Relaxed structures: Im-3m Na(110) on Pm-3m ScPd3(110)

11 cells of Na(110) on 6 of ScPd3(110), with [1-13] along [1-11]; the film is strained by −1.0% and −1.0% in the plane and +1.1% along its normal. The learned potential PET-MAD placed the film on the substrate, for up to three pairs of terminations. DFT then relaxed up to 6 Å on each side of the interface, with the rest of the substrate held and the rest of the film rigid, and the same atoms of each slab alone.

The interface (Na44Pd90Sc30), relaxed in r2SCAN+rVV10:
164
Lattice="3.9657 5.6084 0 -15.8629 11.2168 0 0 0 38.4" pbc="T T F"
Pd 0.001 0.001 7.6
Pd -7.93 5.609 7.6
Pd -3.965 5.609 7.6
Pd 0.001 5.609 7.6
Pd -11.896 11.217 7.6
Pd -7.93 11.217 7.6
Sc -3.962 2.81 7.681
Sc 0.003 2.81 7.681
Sc -11.894 8.418 7.681
Sc -7.928 8.418 7.681
Sc -3.962 8.418 7.681
Sc -11.894 14.027 7.681
Pd -1.981 1.414 8.835
Pd -1.983 4.198 8.835
Pd 1.983 4.198 8.835
Pd -9.913 7.023 8.835
Pd -5.947 7.023 8.835
Pd -1.981 7.023 8.835
Pd -9.914 9.807 8.835
Pd -5.948 9.807 8.835
Pd -1.983 9.807 8.835
Pd -13.879 12.631 8.835
Pd -9.913 12.631 8.835
Pd -9.914 15.415 8.835
Sc 0 0.002 10.308
Pd -3.965 2.808 10.294
Pd 0 2.808 10.294
Sc -7.932 5.611 10.308
Sc -3.966 5.611 10.308
Sc 0 5.611 10.308
Pd -11.897 8.417 10.294
Pd -7.931 8.417 10.294
Pd -3.965 8.417 10.294
Sc -11.898 11.219 10.308
Sc -7.932 11.219 10.308
Pd -11.897 14.025 10.294
Pd -5.949 4.21 11.692
Pd -1.983 4.21 11.692
Pd 1.983 4.21 11.692
Pd -5.949 7.008 11.691
Pd -1.983 7.008 11.691
Pd 1.982 7.008 11.691
Pd -13.88 9.818 11.692
Pd -9.915 9.818 11.692
Pd -5.949 9.818 11.692
Pd -13.881 12.617 11.691
Pd -9.915 12.617 11.691
Pd -5.949 12.617 11.691
Pd 0 0 13.084
Sc -3.966 2.804 13.084
Sc 0 2.804 13.084
Pd -7.931 5.608 13.084
Pd -3.966 5.608 13.084
Pd 0 5.608 13.084
Sc -11.897 8.413 13.084
Sc -7.931 8.413 13.084
Sc -3.966 8.413 13.084
Pd -11.897 11.217 13.084
Pd -7.931 11.217 13.084
Sc -11.897 14.021 13.084
Pd -1.983 1.402 14.486
Pd -5.949 4.206 14.486
Pd -1.983 4.206 14.486
Pd 1.983 4.206 14.486
Pd -9.914 7.01 14.486
Pd -5.949 7.011 14.486
Pd -1.983 7.011 14.486
Pd -13.88 9.815 14.486
Pd -9.914 9.815 14.486
Pd -5.949 9.815 14.486
Pd -13.88 12.619 14.486
Pd -9.914 12.619 14.486
Pd -3.966 2.804 15.873
Pd -0.007 2.796 15.873
Sc -7.925 5.616 15.874
Sc -3.96 5.611 15.875
Sc -0.006 5.606 15.875
Sc 3.959 5.6 15.874
Pd -11.898 8.412 15.886
Pd -7.923 8.422 15.868
Pd -3.959 8.42 15.874
Sc -11.9 11.207 15.884
Sc -7.929 11.226 15.884
Pd -11.906 14.012 15.869
Pd -5.936 4.219 17.276
Pd -1.987 4.21 17.276
Pd 1.965 4.203 17.266
Pd -9.901 7.018 17.27
Pd -5.932 7.012 17.265
Pd -1.979 7.005 17.277
Pd 1.97 6.996 17.276
Pd -9.907 9.827 17.273
Pd -5.936 9.838 17.281
Pd -13.893 12.594 17.28
Pd -9.922 12.606 17.274
Pd -9.928 15.415 17.271
Sc -0.013 2.777 18.619
Sc -7.888 8.442 18.599
Sc -3.953 8.438 18.62
Sc 0 8.411 18.631
Sc -11.94 13.99 18.598
Pd -7.898 5.626 18.684
Pd -3.96 5.623 18.694
Pd -0.007 5.592 18.697
Pd 3.931 5.588 18.684
Pd -11.927 11.16 18.717
Pd -7.901 11.273 18.717
Sc -7.932 14.021 18.664
Pd 1.957 4.109 20.034
Pd -1.994 4.164 20.046
Pd -9.819 7.106 20.019
Pd -5.923 7.11 20.032
Pd -1.974 7.052 20.048
Pd -9.823 9.83 20.006
Pd -10.003 12.601 20.011
Pd -10.011 15.325 20.021
Pd -5.934 4.204 20.054
Pd 1.968 7.008 20.053
Pd -5.926 9.887 20.06
Pd -13.906 12.544 20.057
Na -3.966 5.662 21.64
Na -0.024 5.553 21.653
Na -7.826 5.793 21.661
Na -12 16.644 21.67
Na -11.889 10.376 21.786
Na -7.929 12.081 21.805
Na 0.051 2.706 21.896
Na -4.008 8.515 21.901
Na -7.921 8.805 21.914
Na -11.933 13.629 21.9
Na -3.939 2.805 21.983
Na -14.215 11.095 24.72
Na 2.207 3.905 24.758
Na -5.988 7.408 24.756
Na -5.403 11.452 24.762
Na -11.744 8.482 24.88
Na -2.576 9.088 24.881
Na -1.127 2.263 24.955
Na -3.351 4.959 24.969
Na -0.297 6.407 25.024
Na -8.618 10 25.015
Na -10.929 12.564 24.956
Na -3.833 2.865 27.848
Na -0.588 4.395 27.848
Na -6.356 5.415 27.848
Na 2.657 5.924 27.848
Na -3.112 6.944 27.848
Na -8.88 7.964 27.848
Na -5.635 9.493 27.848
Na -11.404 10.513 27.848
Na -8.159 12.043 27.848
Na -13.927 13.062 27.848
Na -10.683 14.592 27.848
Na -0.948 2.36 30.835
Na 2.296 3.889 30.835
Na -3.472 4.909 30.835
Na -0.227 6.438 30.835
Na -5.996 7.458 30.835
Na -11.764 8.478 30.835
Na -2.751 8.988 30.835
Na -8.519 10.007 30.835
Na -14.288 11.027 30.835
Na -5.275 11.537 30.835
Na -11.043 12.557 30.835

The strained slab of Im-3m Na(110) alone (Na44), relaxed in r2SCAN+rVV10:
44
Lattice="3.9657 5.6084 0 -15.8629 11.2168 0 0 0 22.4" pbc="T T F"
Na -3.832 2.872 6.717
Na -0.588 4.402 6.717
Na -6.356 5.422 6.717
Na 2.657 5.931 6.717
Na -3.111 6.951 6.717
Na -8.88 7.971 6.717
Na -5.635 9.501 6.717
Na -11.403 10.52 6.717
Na -8.159 12.05 6.717
Na -13.927 13.069 6.717
Na -10.682 14.599 6.717
Na -0.948 2.363 9.708
Na 2.297 3.892 9.708
Na -3.472 4.912 9.708
Na -0.227 6.441 9.708
Na -5.995 7.461 9.708
Na -11.764 8.481 9.708
Na -2.751 8.991 9.708
Na -8.519 10.01 9.708
Na -14.287 11.03 9.708
Na -5.274 11.54 9.708
Na -11.043 12.56 9.708
Na -3.831 2.867 12.695
Na -0.587 4.397 12.695
Na -6.355 5.416 12.695
Na 2.658 5.926 12.695
Na -3.11 6.946 12.695
Na -8.879 7.966 12.695
Na -5.634 9.495 12.695
Na -11.402 10.515 12.695
Na -8.158 12.044 12.695
Na -13.926 13.064 12.695
Na -10.681 14.594 12.695
Na -0.947 2.361 15.683
Na 2.298 3.891 15.683
Na -3.471 4.91 15.683
Na -0.226 6.44 15.683
Na -5.994 7.46 15.683
Na -11.762 8.48 15.683
Na -2.749 8.989 15.683
Na -8.518 10.009 15.683
Na -14.286 11.029 15.683
Na -5.273 11.539 15.683
Na -11.041 12.558 15.683

The interface (Na44Pd90Sc30), relaxed in r2SCAN+rVV10:
164
Lattice="3.9657 5.6084 0 -15.8629 11.2168 0 0 0 38.4" pbc="T T F"
Pd -5.946 4.224 7.343
Pd -1.98 4.224 7.343
Pd 1.986 4.224 7.343
Pd -5.947 6.996 7.345
Pd -1.982 6.996 7.345
Pd 1.984 6.996 7.345
Pd -13.877 9.833 7.343
Pd -9.911 9.833 7.343
Pd -5.946 9.833 7.343
Pd -13.879 12.605 7.345
Pd -9.913 12.605 7.345
Pd -5.947 12.605 7.345
Sc 0.004 0.005 8.62
Sc -7.928 5.613 8.62
Sc -3.962 5.613 8.62
Sc 0.004 5.613 8.62
Sc -11.893 11.222 8.62
Sc -7.928 11.222 8.62
Pd -3.962 2.809 8.677
Pd 0.004 2.809 8.677
Pd -11.894 8.417 8.677
Pd -7.928 8.417 8.677
Pd -3.962 8.417 8.677
Pd -11.894 14.026 8.677
Pd -1.981 1.402 10.066
Pd -5.947 4.211 10.067
Pd -1.981 4.211 10.067
Pd 1.984 4.211 10.067
Pd -9.912 7.011 10.066
Pd -5.947 7.011 10.066
Pd -1.981 7.011 10.066
Pd -13.879 9.82 10.067
Pd -9.913 9.82 10.067
Pd -5.947 9.82 10.067
Pd -13.878 12.619 10.066
Pd -9.912 12.619 10.066
Pd 0.001 0.003 11.448
Sc -3.963 2.806 11.42
Sc 0.003 2.806 11.42
Pd -7.93 5.612 11.448
Pd -3.965 5.612 11.448
Pd 0.001 5.612 11.448
Sc -11.894 8.415 11.42
Sc -7.928 8.415 11.42
Sc -3.963 8.415 11.42
Pd -11.896 11.22 11.448
Pd -7.93 11.22 11.448
Sc -11.894 14.023 11.42
Pd -1.983 1.402 12.821
Pd -5.949 4.206 12.821
Pd -1.983 4.206 12.821
Pd 1.983 4.206 12.821
Pd -9.914 7.01 12.821
Pd -5.949 7.011 12.821
Pd -1.983 7.011 12.821
Pd -13.88 9.815 12.821
Pd -9.914 9.815 12.821
Pd -5.949 9.815 12.821
Pd -13.88 12.619 12.821
Pd -9.914 12.619 12.821
Sc 0 0 14.223
Pd -3.966 2.804 14.223
Pd 0 2.804 14.223
Sc -7.931 5.608 14.223
Sc -3.966 5.608 14.223
Sc 0 5.608 14.223
Pd -11.897 8.413 14.223
Pd -7.931 8.413 14.223
Pd -3.966 8.413 14.223
Sc -11.897 11.217 14.223
Sc -7.931 11.217 14.223
Pd -11.897 14.021 14.223
Pd -1.984 1.403 15.63
Pd -5.947 4.206 15.642
Pd -1.984 4.203 15.629
Pd 1.982 4.202 15.645
Pd -5.949 7.014 15.634
Pd -1.984 7.011 15.644
Pd -9.912 9.815 15.644
Pd -5.948 9.812 15.638
Pd -13.881 12.616 15.643
Pd -9.917 12.619 15.639
Pd -5.951 12.618 15.644
Pd -9.914 15.419 15.634
Sc 0.002 2.803 16.963
Pd -7.929 5.609 17.006
Pd -3.966 5.611 17.008
Pd -0.002 5.606 17.007
Pd 3.962 5.602 17.008
Sc -7.939 8.414 16.966
Sc -3.957 8.412 16.973
Sc -0.005 8.41 16.963
Pd -11.899 11.212 17.014
Pd -7.931 11.216 17.025
Sc -11.907 14.018 16.973
Sc -7.926 14.016 16.963
Pd -1.992 4.237 18.467
Pd 1.974 4.172 18.541
Pd -9.926 7.028 18.531
Pd -5.934 7.01 18.477
Pd -1.981 7.042 18.535
Pd 1.983 6.971 18.467
Pd -9.899 9.795 18.529
Pd -5.946 9.821 18.493
Pd -1.971 9.796 18.525
Pd -13.893 12.634 18.522
Pd -9.916 12.605 18.5
Pd -9.934 15.418 18.476
Sc -3.969 11.202 19.544
Sc -3.981 5.63 19.571
Sc -0.009 5.605 19.559
Sc -11.907 11.223 19.559
Sc -7.932 11.207 19.589
Sc -11.885 16.808 19.569
Pd -3.856 2.792 19.772
Pd -0.115 2.8 19.767
Pd -7.852 8.381 19.793
Pd -4.003 8.418 19.846
Pd -11.861 14.008 19.837
Pd -7.995 14.056 19.775
Na -9.914 8.366 21.658
Na -1.706 9.032 21.695
Na -14.118 13.579 21.715
Na -9.704 12.89 21.839
Na -1.868 4.238 21.917
Na -6.016 9.647 21.865
Na 1.86 6.783 21.982
Na -7.098 6.546 22.464
Na -11.591 15.302 22.527
Na -3.891 7.143 22.564
Na -12.355 10.57 22.677
Na -9.277 10.407 24.823
Na -1.02 6.859 24.872
Na -6.093 12.034 24.886
Na 1.461 4.367 24.959
Na -4.317 5.152 25.128
Na -3.594 9.536 25.104
Na -1.731 2.799 25.201
Na -15.079 11.627 25.161
Na -11.844 12.992 25.184
Na -6.72 7.996 25.343
Na -8.666 14.386 25.323
Na 1.143 2.292 28.056
Na -4.625 3.312 28.056
Na -1.38 4.842 28.056
Na -7.149 5.861 28.056
Na 1.864 6.371 28.056
Na -3.904 7.391 28.056
Na -9.672 8.411 28.056
Na -6.428 9.94 28.056
Na -12.196 10.96 28.056
Na -8.951 12.489 28.056
Na -11.475 15.039 28.056
Na -1.741 2.806 31.044
Na 1.504 4.336 31.044
Na -4.264 5.356 31.044
Na -1.02 6.885 31.044
Na -6.788 7.905 31.044
Na -12.556 8.925 31.044
Na -3.543 9.434 31.044
Na -9.312 10.454 31.044
Na -15.08 11.474 31.044
Na -6.067 11.984 31.044
Na -11.835 13.003 31.044
